Relaxed structures: Si0.5625Ge0.4375/Si0.25Ge0.75 on Si(001)

Each layer is strained to the substrate's lattice, and an alloy is one quasirandom cell.

A superlattice of the two layers (Ge57Si39), relaxed in r2SCAN:
96
Lattice="7.682 0 0 0 7.682 0 0 0 33.8613" pbc="T T T"
Si 3.848 0.017 0.729
Si 7.675 0.001 0.738
Ge 0.014 3.839 0.731
Ge 3.827 3.822 0.721
Si 5.762 0.012 2.099
Si 1.921 3.864 2.129
Si 1.921 7.661 2.071
Ge 5.761 3.828 2.175
Ge 1.92 1.905 3.487
Si 5.762 1.871 3.533
Si 1.903 5.779 3.468
Si 5.779 5.809 3.489
Si 0.002 5.801 4.846
Si 3.854 1.882 4.887
Si 7.67 1.882 4.885
Ge 3.839 5.803 4.864
Ge 7.674 3.851 6.225
Si 3.82 0.022 6.289
Ge 3.85 3.819 6.26
Si 0.021 7.673 6.255
Si 1.912 7.664 7.634
Ge 5.77 0.004 7.661
Ge 5.772 3.838 7.721
Ge 1.912 3.86 7.69
Si 1.919 5.807 9.047
Ge 1.888 1.873 9.074
Si 5.79 1.902 9.102
Si 5.762 5.781 9.075
Ge 3.858 1.881 10.488
Si 7.663 1.883 10.487
Ge 0.004 5.806 10.458
Ge 3.836 5.806 10.457
Si 7.675 0.023 11.895
Ge 0.023 3.821 11.855
Ge 3.815 3.853 11.886
Si 3.846 7.675 11.923
Si 1.911 7.67 13.247
Si 5.769 0.001 13.272
Ge 5.77 3.842 13.306
Si 1.908 3.858 13.287
Si 1.886 5.774 14.626
Ge 1.921 1.912 14.665
Si 5.761 1.888 14.67
Si 5.794 5.796 14.657
Si 3.87 1.911 16.044
Si 7.653 1.907 16.038
Si 0.005 5.777 16.025
Ge 3.835 5.774 16.003
Ge 7.676 0.001 17.45
Ge 3.851 3.825 17.437
Ge 7.673 3.841 17.409
Ge 3.847 0.019 17.464
Ge 1.919 0.015 18.898
Ge 1.912 3.827 18.866
Ge 5.771 3.866 18.896
Ge 5.763 7.659 18.929
Si 5.769 5.748 20.326
Ge 1.914 5.752 20.306
Ge 1.934 1.931 20.359
Ge 5.749 1.935 20.352
Ge 3.861 5.724 21.727
Ge 7.679 1.927 21.811
Si 3.845 1.953 21.762
Ge 7.661 5.753 21.757
Ge 3.849 0.014 23.13
Si 3.825 3.825 23.158
Si 0.016 3.858 23.192
Si 7.674 7.663 23.169
Si 1.929 3.848 24.535
Ge 5.753 3.87 24.563
Ge 5.778 7.648 24.587
Ge 1.904 7.674 24.559
Ge 5.765 1.926 25.991
Ge 1.918 1.954 25.968
Ge 1.949 5.726 25.99
Si 5.737 5.751 26.012
Ge 0.002 1.933 27.434
Ge 3.841 1.927 27.426
Ge 7.66 5.747 27.407
Si 3.864 5.751 27.397
Ge 3.851 3.876 28.85
Ge 3.846 7.643 28.823
Ge 7.675 3.844 28.892
Ge 7.679 7.676 28.858
Ge 1.934 3.848 30.313
Ge 5.75 3.865 30.342
Ge 1.933 7.673 30.282
Ge 5.751 7.656 30.309
Ge 1.96 1.906 31.748
Si 5.76 5.772 31.741
Ge 5.724 1.909 31.763
Ge 1.921 5.774 31.751
Ge 0.006 1.888 33.17
Si 3.837 1.891 33.197
Ge 3.873 5.792 33.169
Ge 7.649 5.792 33.168
